Relaxed crystal structures

Bi2MnHfS6 (C2/m), relaxed in r2SCAN+rVV10:
{"group": "C2/m", "cell": {"a": 12.403, "b": 3.765, "c": 9.356, "beta": 90.77}, "sites": [["Bi", "4i", 0.2687, 0, 0.7881], ["Mn", "2a", 0, 0, 0], ["Hf", "2c", 0, 0, 0.5], ["S", "4i", 0.076, 0, 0.2459], ["S", "4i", 0.3618, 0, 0.0507], ["S", "4i", 0.3709, 0, 0.4335]]}

Bi2MnHfS6 (P21/c), relaxed in r2SCAN+rVV10:
{"group": "P2_1/c", "cell": {"a": 7.669, "b": 13.125, "c": 9.097, "beta": 89.96}, "sites": [["Hf", "4e", 0.1349, 0.0397, 0.1528], ["Mn", "4e", 0.6246, 0.0409, 0.1578], ["Bi", "4e", 0.3716, 0.1719, 0.4755], ["Bi", "4e", 0.8701, 0.1462, 0.4864], ["S", "4e", 0.3763, 0.112, 0.0011], ["S", "4e", 0.883, 0.1133, 0.0034], ["S", "4e", 0.3642, 0.9784, 0.3376], ["S", "4e", 0.8828, 0.9779, 0.3306], ["S", "4e", 0.1216, 0.212, 0.2902], ["S", "4e", 0.6261, 0.2053, 0.2956]]}

Bi2MnHfS6 (Pbcn), relaxed in r2SCAN+rVV10:
{"group": "Pbcn", "cell": {"a": 9.338, "b": 7.646, "c": 12.388}, "sites": [["Bi", "8d", 0.2014, 0.1214, 0.0234], ["Mn", "4c", 0, 0.3943, 0.25], ["Hf", "4c", 0, 0.8476, 0.25], ["S", "8d", 0.0536, 0.1164, 0.3825], ["S", "8d", 0.0614, 0.3695, 0.8869], ["S", "8d", 0.2449, 0.3737, 0.1779]]}

Bi2CdHfS6 (Pbcn), no spin, relaxed in r2SCAN+rVV10:
{"group": "Pbcn", "cell": {"a": 9.414, "b": 7.877, "c": 12.48}, "sites": [["Bi", "8d", 0.199, 0.112, 0.0229], ["Cd", "4c", 0, 0.3946, 0.25], ["Hf", "4c", 0, 0.8431, 0.25], ["S", "8d", 0.0523, 0.1061, 0.382], ["S", "8d", 0.065, 0.3579, 0.8907], ["S", "8d", 0.2493, 0.3665, 0.1733]]}

Bi2MnHfS6 (C2/m), relaxed in r2SCAN+rVV10:
{"group": "C2/m", "cell": {"a": 12.724, "b": 3.793, "c": 66.391, "beta": 88.88}, "sites": [["Mn", "2a", 0, 0, 0], ["Mn", "4i", 0.2374, 0, 0.1007], ["Mn", "4i", 0.4748, 0, 0.2015], ["Mn", "4i", 0.713, 0, 0.3018], ["Hf", "4i", 0.6954, 0, 0.3725], ["Hf", "4i", 0.2989, 0, 0.4152], ["Hf", "4i", 0.8982, 0, 0.4577], ["Hf", "2d", 0, 0.5, 0.5], ["Bi", "4i", 0.2794, 0, 0.0268], ["Bi", "4i", -0.0456, 0, 0.1292], ["Bi", "4i", 0.5203, 0, 0.0722], ["Bi", "4i", 0.7543, 0, 0.2282], ["Bi", "4i", 0.1952, 0, 0.1747], ["Bi", "4i", 0.4336, 0, 0.3315], ["Bi", "4i", -0.0054, 0, 0.2739], ["S", "4i", 0.627, 0, 0.0102], ["S", "4i", 0.92, 0, 0.0362], ["S", "4i", 0.3064, 0, 0.1355], ["S", "4i", 0.1683, 0, 0.0659], ["S", "4i", 0.6001, 0, 0.1087], ["S", "4i", 0.8747, 0, 0.0927], ["S", "4i", 0.1017, 0, 0.2116], ["S", "4i", 0.8478, 0, 0.1913], ["S", "4i", 0.3946, 0, 0.2377], ["S", "4i", 0.5547, 0, 0.1652], ["S", "4i", 0.7831, 0, 0.3365], ["S", "4i", 0.6429, 0, 0.2673], ["S", "4i", 0.0751, 0, 0.3102], ["S", "4i", 0.3517, 0, 0.2948], ["S", "4i", 0.0774, 0, 0.3634], ["S", "4i", 0.3349, 0, 0.3781], ["S", "4i", 0.6651, 0, 0.4098], ["S", "4i", -0.0683, 0, 0.4201], ["S", "4i", 0.2649, 0, 0.4529], ["S", "4i", 0.5318, 0, 0.4623], ["S", "4i", 0.8664, 0, 0.4954]]}

Bi2MnHfS6 (Pmn21), relaxed in r2SCAN+rVV10:
{"group": "Pmn2_1", "cell": {"a": 3.811, "b": 9.014, "c": 13.31}, "sites": [["Hf", "2a", 0, 0.8877, 0.042], ["Mn", "2a", 0, 0.406, 0.4565], ["Bi", "2a", 0, 0.7641, 0.6531], ["Bi", "2a", 0, 0.2693, 0.8471], ["S", "2a", 0, 0.2585, 0.616], ["S", "2a", 0, 0.9277, 0.4844], ["S", "2a", 0, 0.0422, 0.2075], ["S", "2a", 0, 0.7498, 0.8871], ["S", "2a", 0, 0.4064, 0.0228], ["S", "2a", 0, 0.5474, 0.2954]]}

Bi2CdHfS6 (Pbcn), no spin, relaxed in r2SCAN+rVV10:
{"group": "Pbcn", "cell": {"a": 9.602, "b": 7.673, "c": 12.377}, "sites": [["Bi", "8d", 0.1998, 0.1254, 0.0195], ["Hf", "4c", 0, 0.4011, 0.25], ["Cd", "4c", 0, 0.859, 0.25], ["S", "8d", 0.0496, 0.1351, 0.3883], ["S", "8d", 0.0751, 0.3948, 0.8863], ["S", "8d", 0.246, 0.3735, 0.1697]]}

Bi2MnHfS6 (P21/c), relaxed in r2SCAN+rVV10:
{"group": "P2_1/c", "cell": {"a": 6.483, "b": 7.08, "c": 11.462, "beta": 123.96}, "sites": [["Bi", "4e", 0.2281, 0.0578, 0.7486], ["Mn", "2a", 0, 0, 0], ["Hf", "2d", 0.5, 0, 0.5], ["S", "4e", 0.1176, 0.1846, 0.4407], ["S", "4e", 0.2675, 0.6886, 0.4406], ["S", "4e", 0.3788, 0.0426, 0.2493]]}

Bi2MnHfS6 (C2/m), relaxed in r2SCAN:
{"group": "C2/m", "cell": {"a": 12.515, "b": 3.778, "c": 9.424, "beta": 90.87}, "sites": [["Bi", "4i", 0.2702, 0, 0.7903], ["Mn", "2a", 0, 0, 0], ["Hf", "2c", 0, 0, 0.5], ["S", "4i", 0.0769, 0, 0.2463], ["S", "4i", 0.3621, 0, 0.0498], ["S", "4i", 0.3731, 0, 0.4318]]}
